Relaxed structures from a DFT study of these cases:
- Ca4Sn3O10 (P21/c)
- Ruddlesden-Popper Ca4Sn3O10; stress-free
- perovskite CaSnO3; stress-free
- rock-salt CaO; stress-free

They can include metastable forms, forms that only their symmetry keeps from distorting, and reference structures, such as a clean host or a free molecule. Many lattices were held, and may come from another functional. Learned potentials proposed many of the starting structures, and made any amorphous part.

A crystal, started in the Ruddlesden–Popper n = 3 structure (Ca4Sn3O10), relaxed in PBEsol with the lattice free:
{"group": "P2_1/c", "cell": {"a": 14.042, "b": 5.535, "c": 5.717, "beta": 100.77}, "sites": [["Ca", "4e", 0.0848, 0.5091, 0.7511], ["Ca", "4e", 0.3584, 0.5148, 0.9904], ["O", "4e", 0.0722, 0.5932, 0.3398], ["O", "4e", 0.1828, 0.1977, 0.556], ["O", "4e", 0.2473, 0.6952, 0.6854], ["O", "4e", 0.3575, 0.1087, 0.8915], ["O", "4e", 0.468, 0.697, 0.7848], ["Sn", "2b", 0.5, 0, 0], ["Sn", "4e", 0.2145, 0.0011, 0.868]]}

A crystal, started in the Ruddlesden–Popper n = 3 structure (Ca4Sn3O10), relaxed in r2SCAN+rVV10 with the lattice free:
{"group": "P2_1/c", "cell": {"a": 14.055, "b": 5.527, "c": 5.694, "beta": 100.77}, "sites": [["Ca", "4e", 0.0851, 0.5085, 0.7532], ["Ca", "4e", 0.3586, 0.5136, 0.9889], ["O", "4e", 0.0726, 0.589, 0.3356], ["O", "4e", 0.1854, 0.198, 0.5563], ["O", "4e", 0.2466, 0.6964, 0.6832], ["O", "4e", 0.3579, 0.1047, 0.8949], ["O", "4e", 0.4692, 0.6975, 0.7849], ["Sn", "2b", 0.5, 0, 0], ["Sn", "4e", 0.2151, 0.0012, 0.8677]]}

A crystal, started in the Ruddlesden–Popper n = 3 structure (Ca4Sn3O10), relaxed in LDA with the lattice free:
{"group": "P2_1/c", "cell": {"a": 13.897, "b": 5.471, "c": 5.665, "beta": 100.73}, "sites": [["Ca", "4e", 0.0846, 0.508, 0.7505], ["Ca", "4e", 0.3583, 0.5157, 0.9924], ["O", "4e", 0.072, 0.5944, 0.3411], ["O", "4e", 0.1826, 0.197, 0.556], ["O", "4e", 0.2478, 0.6947, 0.6862], ["O", "4e", 0.3576, 0.1105, 0.8911], ["O", "4e", 0.4675, 0.6962, 0.7851], ["Sn", "2b", 0.5, 0, 0], ["Sn", "4e", 0.2146, 0.0012, 0.8686]]}
